Relaxed structures from a DFT study of the aqueous equilibrium [Fe(C2H5NO2)(OH)(H2O)4]²⁺ + C2H4NO2⁻ ⇌ [Fe(C2H4NO2)2(H2O)2]⁺ + 3 H2O; ligand, in any protonation state: glycinate

They can include metastable forms and fragments. Learned potentials proposed many of the starting structures.

A dissolved species (4 C, 1 Fe, 14 H, 2 N and 7 O atoms, charge +1, sextet), relaxed in B3LYP-D4 in a continuum of water:
28
pbc="F F F"
Fe 0.601 1.481 -0.298
N -0.68 -2.959 0.218
C -1.078 -2.55 -1.154
C -0.632 -1.129 -1.471
O 0.004 -0.521 -0.557
O -0.926 -0.673 -2.595
H -1.077 -2.331 0.931
H 0.342 -2.942 0.337
H -0.627 -3.25 -1.87
H -2.171 -2.62 -1.234
N 0.659 0.901 1.789
C -0.72 0.742 2.275
C -1.694 1.563 1.431
O -1.236 1.997 0.302
O -2.849 1.755 1.822
H 1.144 1.639 2.306
H 1.198 0.042 1.919
H -1.022 -0.311 2.174
H -0.827 1.02 3.333
O 0.036 1.741 -2.325
O 1.452 3.133 -0.168
O 2.504 0.561 -0.703
H -1.003 -3.914 0.424
H -0.34 0.861 -2.632
H 0.762 1.971 -2.926
H 2.351 3.245 -0.512
H 3.282 0.945 -0.267
H 2.547 -0.397 -0.548

A dissolved species (4 C, 1 Fe, 16 H, 2 N and 8 O atoms, charge +1, sextet), relaxed in B3LYP-D4 in a continuum of water:
31
pbc="F F F"
Fe 0.688 1.252 -0.888
N 0.462 1.824 1.186
C 0.026 0.829 2.182
C -1.387 0.301 1.934
O -2.187 0.993 1.243
O -1.677 -0.804 2.468
H -0.168 2.632 1.204
H 1.381 2.185 1.458
H 0.732 -0.01 2.186
H 0.031 1.27 3.194
N -1.634 -2.626 0.36
C -0.204 -2.965 0.168
C 0.643 -1.743 -0.153
O 1.883 -1.885 -0.137
O 0.023 -0.664 -0.421
H -2.188 -3.476 0.528
H -2.026 -2.158 -0.467
H -0.114 -3.685 -0.657
H 0.168 -3.439 1.085
O 2.622 0.581 -0.458
O 1.288 2.9 -1.484
O 0.78 0.406 -2.871
O -1.364 1.643 -1.136
H 0.136 -0.298 -3.055
H 3.279 0.754 -1.152
H 0.683 3.506 -1.939
H -1.561 2.565 -1.369
H -1.764 -1.984 1.183
H 0.7 1.044 -3.599
H 2.543 -0.419 -0.355
H -1.793 1.471 -0.24

A dissolved species (4 C, 1 Fe, 12 H, 2 N and 6 O atoms, charge +1, sextet), relaxed in B3LYP-D4 in a continuum of water:
25
pbc="F F F"
Fe 0.35 -0.919 -0.914
N -1.768 -0.953 -1.2
C -2.145 -0.009 -2.266
C -1.05 1.033 -2.48
O 0.097 0.762 -1.94
O -1.266 2.041 -3.156
H -2.187 -0.681 -0.307
H -2.101 -1.898 -1.407
H -2.256 -0.555 -3.215
H -3.098 0.497 -2.055
N 1.031 1.882 3.139
C 1.949 1.26 2.154
C 1.187 0.471 1.115
O -0.057 0.387 1.138
O 1.875 -0.108 0.206
H 1.56 2.411 3.846
H 0.373 2.536 2.69
H 2.531 2.052 1.664
H 2.642 0.596 2.688
O 1.105 -2.059 -2.149
O 0.122 -2.499 0.494
H 0.469 1.177 3.636
H 1.245 -1.725 -3.049
H -0.137 -3.358 0.121
H -0.472 -2.341 1.247

A dissolved species (4 C, 1 Fe, 14 H, 2 N and 7 O atoms, charge +1, sextet), relaxed in B3LYP-D4 in a continuum of water:
28
pbc="F F F"
Fe 0.558 1.509 -0.203
N -0.588 -2.996 -0.076
C -1.037 -2.478 -1.394
C -0.666 -1.013 -1.579
O 0.002 -0.478 -0.642
O -1.043 -0.453 -2.63
H 0.433 -2.924 0.033
H -0.846 -3.986 0.037
H -0.568 -3.082 -2.183
H -2.126 -2.596 -1.461
N 0.876 0.681 1.773
C -0.43 0.399 2.386
C -1.525 1.265 1.765
O -1.22 1.848 0.65
O -2.63 1.355 2.305
H 1.395 1.371 2.322
H 1.454 -0.161 1.73
H -0.705 -0.649 2.191
H -0.422 0.545 3.476
O -0.245 1.979 -2.105
O 1.395 3.164 0.024
O 2.446 0.787 -0.916
H -1.012 -2.472 0.703
H -0.576 1.118 -2.503
H 0.385 2.367 -2.733
H 0.859 3.858 0.438
H 3.24 1.213 -0.551
H 2.597 -0.171 -0.859

A dissolved species (4 C, 1 Fe, 12 H, 2 N and 6 O atoms, charge +1, sextet), relaxed in B3LYP-D4 in a continuum of water:
25
pbc="F F F"
Fe -0.017 0.159 -0.393
N -1.669 1.294 0.391
C -1.404 1.634 1.798
C 0.09 1.561 2.099
O 0.811 0.947 1.206
O 0.553 2.029 3.138
H -1.751 2.139 -0.181
H -2.55 0.783 0.291
H -1.897 0.898 2.451
H -1.784 2.63 2.066
N 1.652 -1.152 -0.742
C 1.499 -2.371 0.07
C 0.043 -2.566 0.483
O -0.727 -1.529 0.325
O -0.344 -3.631 0.96
H 2.538 -0.681 -0.545
H 1.653 -1.377 -1.742
H 1.856 -3.269 -0.454
H 2.082 -2.266 0.997
O 0.867 1.663 -1.567
O -1.06 -0.201 -2.182
H 1.131 1.458 -2.481
H 1.613 2.139 -1.163
H -1.788 -0.844 -2.126
H -1.396 0.552 -2.698

A dissolved species (4 C, 1 Fe, 14 H, 2 N and 7 O atoms, charge +1, sextet), relaxed in B3LYP-D4 in a continuum of water:
28
pbc="F F F"
Fe 0.179 0.572 0.218
N 2.172 -0.1 0.79
C 3.174 0.91 0.418
C 2.523 2.276 0.212
O 1.234 2.278 0.101
O 3.22 3.291 0.128
H 2.398 -1.012 0.388
H 2.144 -0.228 1.804
H 3.636 0.631 -0.541
H 3.978 0.998 1.162
N -3.106 -0.781 -0.433
C -2.351 -1.987 -0.851
C -1.046 -2.178 -0.083
O -0.637 -1.187 0.637
O -0.453 -3.251 -0.197
H -3.958 -0.679 -0.998
H -3.401 -0.845 0.55
H -2.105 -1.883 -1.918
H -2.986 -2.873 -0.727
O 0.779 -0.096 -1.748
O -1.401 1.313 -0.515
O -0.183 1.012 2.28
H 0.036 -0.125 -2.374
H 1.215 -0.962 -1.821
H -2.528 0.105 -0.538
H -1.376 2.114 -1.059
H -0.103 1.955 2.504
H -1.053 0.732 2.611

A dissolved species (4 C, 1 Fe, 12 H, 2 N and 6 O atoms, charge +1, sextet), relaxed in B3LYP-D4 in a continuum of water:
25
pbc="F F F"
Fe 1.003 -0.725 0.455
N 0.602 -0.836 -1.653
C 1.791 -1.348 -2.351
C 3.046 -1.084 -1.523
O 2.839 -0.758 -0.283
O 4.167 -1.207 -2.017
H 0.375 0.113 -1.962
H -0.222 -1.412 -1.842
H 1.706 -2.439 -2.465
H 1.91 -0.911 -3.353
N -3.013 1.311 -0.129
C -2.44 1.838 1.134
C -1.059 1.272 1.42
O -0.606 0.438 0.556
O -0.471 1.646 2.444
H -3.949 1.707 -0.297
H -2.426 1.545 -0.943
H -2.377 2.932 1.06
H -3.117 1.58 1.96
O 1.78 0.342 2.082
O 0.64 -2.409 1.076
H -3.108 0.286 -0.108
H 2.13 -0.196 2.812
H 1.027 0.892 2.446
H -0.226 -2.577 1.482

A dissolved species (4 C, 1 Fe, 12 H, 2 N and 6 O atoms, charge +1, sextet), relaxed in B3LYP-D4 in a continuum of water:
25
pbc="F F F"
Fe -0.048 -0.67 0.168
N 1.37 0.857 -0.407
C 2.197 0.354 -1.517
C 2.187 -1.171 -1.551
O 2.999 -1.798 -2.227
O 1.246 -1.736 -0.85
H 0.906 1.732 -0.662
H 1.946 1.057 0.415
H 1.77 0.696 -2.472
H 3.233 0.716 -1.462
N -1.236 0.83 1.166
C -2.076 1.527 0.175
C -2.204 0.709 -1.106
O -1.351 -0.268 -1.236
O -3.039 0.995 -1.96
H -0.675 1.494 1.704
H -1.818 0.326 1.842
H -3.077 1.756 0.568
H -1.598 2.478 -0.103
O -1.196 -2.334 0.748
O 0.96 -1.002 1.999
H 1.895 -1.257 1.913
H -2.123 -2.357 0.456
H -1.191 -2.593 1.686
H 0.923 -0.341 2.712

A dissolved species (4 C, 1 Fe, 16 H, 2 N and 8 O atoms, charge +1, sextet), relaxed in B3LYP-D4 in a continuum of water:
31
pbc="F F F"
Fe 1.235 -0.772 -0.722
N -0.121 -2.148 0.26
C -0.723 -1.799 1.56
C -1.763 -0.68 1.522
O -2.097 -0.163 0.402
O -2.237 -0.328 2.621
H -0.857 -2.414 -0.402
H 0.447 -2.99 0.387
H 0.075 -1.491 2.25
H -1.213 -2.682 2.003
N -1.777 2.563 0.844
C -0.38 2.569 1.364
C 0.531 1.922 0.32
O 0.804 2.555 -0.712
O 0.914 0.724 0.572
H -2.091 1.577 0.634
H -1.864 3.121 -0.016
H -0.078 3.609 1.537
H -0.369 2.005 2.302
O 2.05 0.656 -2.096
O 1.39 -2.176 -2.34
O 2.796 -1.404 0.04
O -0.599 -0.241 -1.727
H 3.167 -2.259 -0.232
H 1.713 1.524 -1.739
H -0.595 0.621 -2.171
H 0.57 -2.328 -2.839
H -1.267 -0.183 -0.974
H 1.743 -3.055 -2.124
H -2.424 2.964 1.534
H 3.019 0.702 -2.056

A dissolved species (4 C, 1 Fe, 12 H, 2 N and 6 O atoms, charge +1, sextet), relaxed in B3LYP-D4 in a continuum of water:
25
pbc="F F F"
Fe 1.173 -0.185 0.395
N -1.967 3.204 1.393
C -1.169 2.452 2.394
C -0.258 1.439 1.742
O 0.489 0.724 2.445
O -0.258 1.318 0.472
H -2.565 2.58 0.832
H -2.582 3.886 1.859
H -0.567 3.165 2.973
H -1.857 1.937 3.079
N 0.661 -3.017 -1.663
C -0.163 -2.13 -2.52
C 0.26 -0.665 -2.466
O -0.214 0.11 -3.293
O 1.103 -0.318 -1.546
H 1.644 -3.025 -1.962
H 0.319 -3.985 -1.719
H -0.116 -2.485 -3.557
H -1.206 -2.197 -2.178
O 0.557 -1.907 0.822
O 2.922 0.257 0.773
H 0.96 -2.358 1.58
H 3.57 0.187 0.054
H 0.632 -2.712 -0.646
H -1.368 3.725 0.738

A dissolved species (4 C, 1 Fe, 14 H, 2 N and 7 O atoms, charge +1, sextet), relaxed in B3LYP-D4 in a continuum of water:
28
pbc="F F F"
Fe -0.499 -0.045 0.095
N 0.724 -1.45 1.235
C 1.569 -2.274 0.363
C 0.911 -2.399 -1.004
O -0.012 -1.529 -1.248
O 1.275 -3.261 -1.81
H 0.05 -2.035 1.737
H 1.272 -0.961 1.947
H 2.541 -1.777 0.217
H 1.76 -3.271 0.785
N 1.361 1.006 -0.285
C 1.103 2.423 -0.585
C -0.231 2.862 0.009
O -1.003 1.909 0.411
O -0.528 4.06 0.066
H 1.951 0.923 0.547
H 1.867 0.553 -1.05
H 1.905 3.075 -0.21
H 1.037 2.562 -1.673
O -2.421 -0.96 0.058
O -1.089 0.683 -1.945
O -1.154 0.137 2.241
H -2.751 -1.201 -0.824
H -3.144 -0.48 0.497
H -1.926 1.174 -1.972
H -1.193 -0.07 -2.549
H -1.709 0.932 2.312
H -1.669 -0.587 2.634

A dissolved species (4 C, 1 Fe, 14 H, 2 N and 7 O atoms, charge +1, sextet), relaxed in B3LYP-D4 in a continuum of water:
28
pbc="F F F"
Fe -0.564 -1.478 0.555
N 2.611 1.518 1.094
C 1.512 1.974 1.978
C 0.423 0.92 2.105
O 0.634 -0.166 1.461
O -0.581 1.168 2.791
H 3.307 2.264 0.966
H 2.257 1.233 0.145
H 1.919 2.215 2.97
H 1.074 2.886 1.551
N -1.314 -0.62 -2.975
C -0.303 0.444 -2.769
C 0.712 0.076 -1.692
O 0.566 -1.055 -1.109
O 1.61 0.899 -1.45
H -0.892 -1.473 -3.36
H -2.038 -0.311 -3.635
H 0.216 0.646 -3.716
H -0.824 1.36 -2.458
O -2.119 -1.233 -0.489
O -1.73 -1.223 2.364
O -0.022 -3.22 0.843
H 3.101 0.707 1.493
H -1.778 -0.876 -2.05
H -2.983 -1.134 -0.061
H -2.694 -1.281 2.27
H -1.524 -0.302 2.678
H -0.576 -3.938 0.5

A dissolved species (4 C, 1 Fe, 16 H, 2 N and 8 O atoms, charge +1, sextet), relaxed in B3LYP-D4 in a continuum of water:
31
pbc="F F F"
Fe 1.32 -1.821 0.667
N 0.248 3.51 -0.656
C 1.121 2.342 -0.934
C 0.881 1.218 0.063
O 1.527 0.156 -0.159
O 0.08 1.412 1.011
H 0.386 3.869 0.299
H -0.749 3.269 -0.746
H 0.917 1.989 -1.953
H 2.168 2.668 -0.877
N -2.566 0.348 0.571
C -2.455 -0.189 -0.809
C -1.276 -1.149 -0.929
O -0.746 -1.528 0.159
O -0.909 -1.481 -2.076
H -3.339 1.02 0.646
H -1.682 0.826 0.844
H -3.39 -0.707 -1.067
H -2.318 0.653 -1.499
O 0.905 -3.495 1.439
O 0.773 -0.727 2.46
O 1.453 -2.494 -1.384
O 3.191 -1.838 0.928
H 0.613 -2.184 -1.827
H 0.063 -1.178 2.945
H -0.033 -3.739 1.406
H 3.537 -2.669 1.287
H -2.731 -0.402 1.254
H 0.383 0.119 2.115
H 0.442 4.279 -1.312
H 2.186 -2.078 -1.866

A dissolved species (4 C, 1 Fe, 14 H, 2 N and 7 O atoms, charge +1, sextet), relaxed in B3LYP-D4 in a continuum of water:
28
pbc="F F F"
Fe -1.361 -0.294 -0.836
N 2.206 1.172 1.771
C 2.229 1.968 0.517
C 1.054 1.627 -0.389
O 0.991 2.211 -1.491
O 0.229 0.771 0.054
H 2.249 0.161 1.581
H 3.007 1.412 2.372
H 2.198 3.034 0.781
H 3.171 1.762 -0.008
N -0.986 -1.66 0.801
C 0.271 -2.379 0.542
C 0.589 -2.404 -0.951
O -0.073 -1.567 -1.685
O 1.453 -3.166 -1.393
H -1.774 -2.31 0.855
H -0.948 -1.161 1.693
H 1.101 -1.851 1.034
H 0.252 -3.408 0.93
O -2.495 1.037 0.403
O -3.002 -0.967 -1.421
O -1.13 1.038 -2.469
H -0.348 1.628 -2.25
H -2.962 -1.726 -2.023
H -2.031 1.416 1.168
H -1.892 1.616 -2.635
H -3.344 0.701 0.736
H 1.347 1.342 2.312

A dissolved species (4 C, 1 Fe, 12 H, 2 N and 6 O atoms, charge +1, sextet), relaxed in B3LYP-D4 in a continuum of water:
25
pbc="F F F"
Fe -0.663 -0.073 1.161
N 0.508 -0.791 -3.177
C -0.713 0.052 -3.183
C -1.19 0.389 -1.78
O -2.188 1.113 -1.659
O -0.505 -0.113 -0.818
H 1.294 -0.323 -2.706
H 0.805 -1.008 -4.138
H -0.495 0.981 -3.727
H -1.508 -0.488 -3.716
N 1.459 -0.393 1.218
C 1.967 -0.059 2.558
C 1.025 0.919 3.254
O -0.15 1.041 2.715
O 1.373 1.516 4.273
H 1.869 0.219 0.507
H 1.695 -1.352 0.954
H 1.995 -0.971 3.174
H 2.982 0.361 2.528
O -1.356 -1.646 1.794
O -2.307 1.21 0.963
H 0.352 -1.686 -2.691
H -1.62 -2.332 1.159
H -2.192 2.09 1.359
H -2.439 1.342 -0.021

A dissolved species (4 C, 1 Fe, 14 H, 2 N and 7 O atoms, charge +1, sextet), relaxed in B3LYP-D4 in a continuum of water:
28
pbc="F F F"
Fe -0.166 0.092 0.803
N 1.534 -2.472 -1.069
C 1.072 -1.778 -2.295
C -0.183 -0.939 -2.072
O -0.702 -0.396 -3.048
O -0.63 -0.852 -0.864
H 0.838 -3.149 -0.732
H 2.401 -2.992 -1.256
H 0.877 -2.52 -3.08
H 1.877 -1.114 -2.638
N 0.1 1.957 -0.238
C -1.213 2.533 -0.569
C -2.295 2.008 0.374
O -3.401 2.56 0.414
O -1.983 0.965 1.067
H 0.673 1.835 -1.077
H 0.623 2.574 0.389
H -1.203 3.632 -0.544
H -1.498 2.221 -1.585
O 1.62 -0.521 0.788
O -1.014 -1.505 1.946
O 0.309 1.134 2.655
H 1.717 -1.778 -0.287
H 2.272 -0.247 1.449
H -1.702 -1.246 2.582
H -0.378 -2.047 2.443
H -0.468 1.365 3.19
H 0.924 0.681 3.255

A dissolved species (4 C, 1 Fe, 12 H, 2 N and 6 O atoms, charge +1, sextet), relaxed in B3LYP-D4 in a continuum of water:
25
pbc="F F F"
Fe 0.241 0.358 0.108
N 0.931 -0.897 1.713
C -0.158 -1.794 2.132
C -1.513 -1.223 1.726
O -2.559 -1.683 2.18
O -1.473 -0.257 0.854
H 1.213 -0.281 2.482
H 1.763 -1.424 1.438
H -0.148 -1.987 3.214
H -0.053 -2.76 1.615
N -0.725 1.206 -1.617
C -0.952 0.149 -2.617
C 0.003 -1.019 -2.391
O 0.154 -1.89 -3.244
O 0.601 -1.035 -1.235
H -0.103 1.93 -1.987
H -1.599 1.67 -1.361
H -0.846 0.518 -3.647
H -1.972 -0.247 -2.503
O 0.029 2.16 1.163
O 2.177 1.114 -0.197
H 0.403 2.976 0.789
H 2.807 0.51 -0.625
H 2.65 1.529 0.545
H -0.87 2.377 1.462

A dissolved species (4 C, 1 Fe, 14 H, 2 N and 7 O atoms, charge +1, sextet), relaxed in B3LYP-D4 in a continuum of water:
28
pbc="F F F"
Fe -0.628 -0.43 0.86
N 4.198 -2.978 -0.122
C 2.926 -2.999 0.643
C 2.106 -1.742 0.393
O 1.025 -1.678 1.063
O 2.524 -0.889 -0.415
H 4.791 -2.18 0.147
H 4.031 -2.902 -1.136
H 3.163 -3.086 1.712
H 2.35 -3.883 0.338
N -3.301 3.85 -1.429
C -3.373 2.707 -0.483
C -2.029 2.004 -0.359
O -1.064 2.402 -1.038
O -2.02 1.035 0.469
H -4.213 4.32 -1.506
H -2.611 4.552 -1.125
H -3.688 3.086 0.498
H -4.13 2 -0.847
O -1.433 -1.602 -0.362
O -1.07 -0.519 2.673
O 0.763 0.975 0.23
H 0.309 1.578 -0.417
H -0.801 -1.321 3.147
H -1.044 -2.49 -0.394
H 4.74 -3.838 0.042
H -3.026 3.546 -2.373
H 1.506 0.479 -0.207

A dissolved species (4 C, 1 Fe, 16 H, 2 N and 8 O atoms, charge +1, sextet), relaxed in B3LYP-D4 in a continuum of water:
31
pbc="F F F"
Fe 1.401 -0.794 1.506
N -1.199 2.058 -1.992
C 0.213 1.727 -1.782
C 0.508 1.453 -0.315
O 1.391 0.559 -0.067
O -0.103 2.093 0.568
H -1.463 2.859 -1.413
H -1.343 2.346 -2.962
H 0.474 0.836 -2.369
H 0.897 2.54 -2.094
N -2.814 -0.142 -1.451
C -2.538 -0.621 -0.078
C -1.143 -1.226 0.008
O -0.569 -1.129 1.149
O -0.646 -1.764 -0.996
H -2.2 0.729 -1.692
H -3.799 0.129 -1.552
H -3.273 -1.393 0.197
H -2.633 0.221 0.617
O 3.484 -0.35 1.47
O 1.753 -2.303 0.046
O 1.602 -1.851 3.02
O 0.938 0.905 2.665
H 2.524 -2.132 -0.519
H 1.499 -2.81 2.917
H 3.83 0.007 0.634
H 0.341 0.734 3.411
H 0.454 1.508 2.023
H 4.087 -1.065 1.735
H 0.949 -2.249 -0.542
H -2.622 -0.876 -2.144

A dissolved species with 12 outer waters (4 C, 1 Fe, 36 H, 2 N and 18 O atoms, charge +1, sextet), relaxed in B3LYP-D4 in a continuum of water:
61
pbc="F F F"
Fe -0.055 0.278 0.137
N -1.939 0.886 0.98
C -1.756 1.3 2.376
C -0.297 1.647 2.649
O 0.543 1.329 1.726
O 0.039 2.175 3.719
H -2.268 1.672 0.411
H -2.617 0.114 0.899
H -2.018 0.469 3.048
H -2.388 2.159 2.647
N 1.925 -0.551 -0.023
C 2.036 -1.802 0.739
C 0.663 -2.319 1.144
O -0.314 -1.489 1.018
O 0.516 -3.469 1.585
H 2.594 0.147 0.327
H 2.122 -0.721 -1.02
H 2.562 -2.584 0.172
H 2.599 -1.63 1.67
O 0.478 1.859 -1.094
O -1.017 -0.419 -1.534
H 0.621 1.594 -2.039
H 1.27 2.4 -0.786
H -1.253 -1.395 -1.56
H -0.604 -0.165 -2.395
O 2.465 3.261 -0.125
H 3.01 2.633 0.422
H 3.076 3.69 -0.743
O -2.147 -3.852 0.943
H -2.476 -4.75 1.099
H -1.233 -3.818 1.318
O 0.574 0.598 -3.454
H 1.274 -0.107 -3.406
H 0.47 0.844 -4.385
O 0.706 -3.612 -2.657
H -0.22 -3.412 -2.388
H 0.629 -4.149 -3.459
O 0.431 4.81 1.146
H -0.344 4.466 0.656
H 1.184 4.313 0.765
O -4.39 -2.113 -1.85
H -4.49 -1.292 -2.356
H -4.261 -1.823 -0.915
O -1.77 -2.951 -1.651
H -2.697 -2.754 -1.925
H -1.863 -3.333 -0.746
O -3.717 -1.541 0.783
H -3.185 -2.352 0.956
H -4.433 -1.562 1.436
O 3.701 1.437 1.415
H 4.669 1.416 1.44
H 3.411 1.661 2.338
O 2.251 -1.393 -2.863
H 3.072 -1.615 -3.326
H 1.713 -2.227 -2.839
O 2.8 2.088 3.912
H 3.112 2.962 4.191
H 1.816 2.171 3.859
O -1.631 3.605 -0.417
H -0.952 3.05 -0.855
H -1.995 4.166 -1.119

A dissolved species with 12 outer waters (4 C, 1 Fe, 38 H, 2 N and 19 O atoms, charge +1, sextet), relaxed in B3LYP-D4 in a continuum of water:
64
pbc="F F F"
Fe -0.074 0.807 -0.111
N 1.052 -2.068 -1.947
C 0.876 -1.282 -3.183
C -0.168 -0.178 -3.039
O -0.463 0.482 -4.039
O -0.698 -0.007 -1.874
H 0.168 -2.545 -1.686
H 1.797 -2.794 -2.057
H 0.578 -1.949 -4.003
H 1.837 -0.82 -3.452
N 0.581 2.576 -1.225
C -0.573 3.399 -1.617
C -1.789 3.065 -0.76
O -2.787 3.809 -0.756
O -1.722 1.982 -0.085
H 1.126 2.292 -2.042
H 1.216 3.103 -0.618
H -0.358 4.475 -1.549
H -0.848 3.178 -2.659
O 1.607 -0.044 -0.115
O -1.187 -0.505 1.023
O 0.378 1.79 1.756
H 1.34 -1.427 -1.173
H 2.434 0.496 -0.102
H -2.171 -0.377 1.048
H -0.994 -1.476 1.094
H -0.452 2.129 2.191
H 0.781 1.142 2.402
O 3.886 -3.541 0.586
H 3.16 -3.021 1.018
H 3.989 -4.336 1.13
O -1.523 -3.294 -1.362
H -2.23 -2.602 -1.436
H -1.871 -4.09 -1.792
O 1.882 -2.02 1.662
H 1.811 -1.289 0.988
H 1.042 -2.517 1.547
O 2.353 3.587 1.136
H 2.683 4.157 1.846
H 1.64 3.035 1.534
O 1.487 0.038 3.461
H 0.862 -0.206 4.161
H 1.619 -0.787 2.931
O -3.222 -1.149 -1.572
H -3.561 -0.824 -0.711
H -2.423 -0.603 -1.729
O -4.134 2.641 1.377
H -4.962 3.078 1.625
H -3.791 3.117 0.579
O -0.63 -3.129 1.167
H -1.164 -3.628 1.803
H -0.98 -3.356 0.266
O 3.153 -3.953 -2.016
H 3.434 -3.88 -1.067
H 2.856 -4.87 -2.121
O -1.864 2.604 3.022
H -2.682 2.66 2.476
H -1.783 3.469 3.451
O -3.849 -0.086 0.986
H -4.396 -0.559 1.631
H -4.03 0.875 1.127
O 3.817 1.598 -0.063
H 4.524 1.274 0.514
H 3.409 2.355 0.424

A dissolved species with 12 outer waters (4 C, 1 Fe, 40 H, 2 N and 20 O atoms, charge +1, sextet), relaxed in B3LYP-D4 in a continuum of water:
67
pbc="F F F"
Fe 1.15 0.329 -0.529
N 1.116 1.072 1.496
C 0.637 0.222 2.595
C -0.844 -0.13 2.503
O -1.617 0.659 1.871
O -1.221 -1.178 3.084
H 0.601 1.955 1.485
H 2.099 1.335 1.678
H 1.221 -0.706 2.618
H 0.781 0.728 3.567
N -1.549 -3.103 0.901
C -0.223 -3.69 0.624
C 0.798 -2.628 0.241
O 1.982 -2.977 0.068
O 0.351 -1.441 0.126
H -2.241 -3.815 1.225
H -1.939 -2.62 0.072
H -0.311 -4.415 -0.197
H 0.126 -4.223 1.519
O 2.993 -0.531 -0.182
O 1.729 2.028 -1.155
O 1.157 -0.461 -2.477
O -0.926 0.781 -0.734
H 0.589 -1.265 -2.658
H 3.721 -0.348 -0.845
H 1.204 2.787 -0.797
H -1.159 1.576 -1.288
H -1.483 -2.403 1.664
H 0.971 0.219 -3.16
H 2.841 -1.514 -0.132
H -1.297 0.901 0.175
O 4.964 0.175 -1.819
H 4.725 0.134 -2.758
H 4.862 1.126 -1.565
O -3.595 -4.537 2.235
H -4.385 -4.783 1.73
H -3.804 -3.65 2.628
O -1.353 3.406 1.983
H -1.52 2.435 1.975
H -2.23 3.817 1.997
O 3.936 1.959 1.932
H 3.97 2.76 2.476
H 4.143 2.265 1.018
O -0.348 -2.629 -2.796
H -0.624 -2.816 -3.706
H -1.165 -2.325 -2.333
O -3.894 -1.982 3.183
H -2.955 -1.7 3.288
H -4.149 -1.491 2.369
O 0.064 4.09 -0.318
H -0.549 3.851 -1.043
H -0.43 3.856 0.502
O -2.427 -1.468 -1.389
H -3.13 -1.27 -2.026
H -1.928 -0.627 -1.26
O 0.858 2.005 -3.697
H 1.395 2.424 -4.386
H 1.328 2.158 -2.834
O 4.285 2.579 -0.758
H 4.51 3.467 -1.072
H 3.311 2.446 -0.953
O -3.99 -0.372 0.909
H -3.177 0.037 1.292
H -3.645 -0.878 0.15
O -1.385 2.84 -2.386
H -2.227 2.921 -2.859
H -0.697 2.629 -3.062
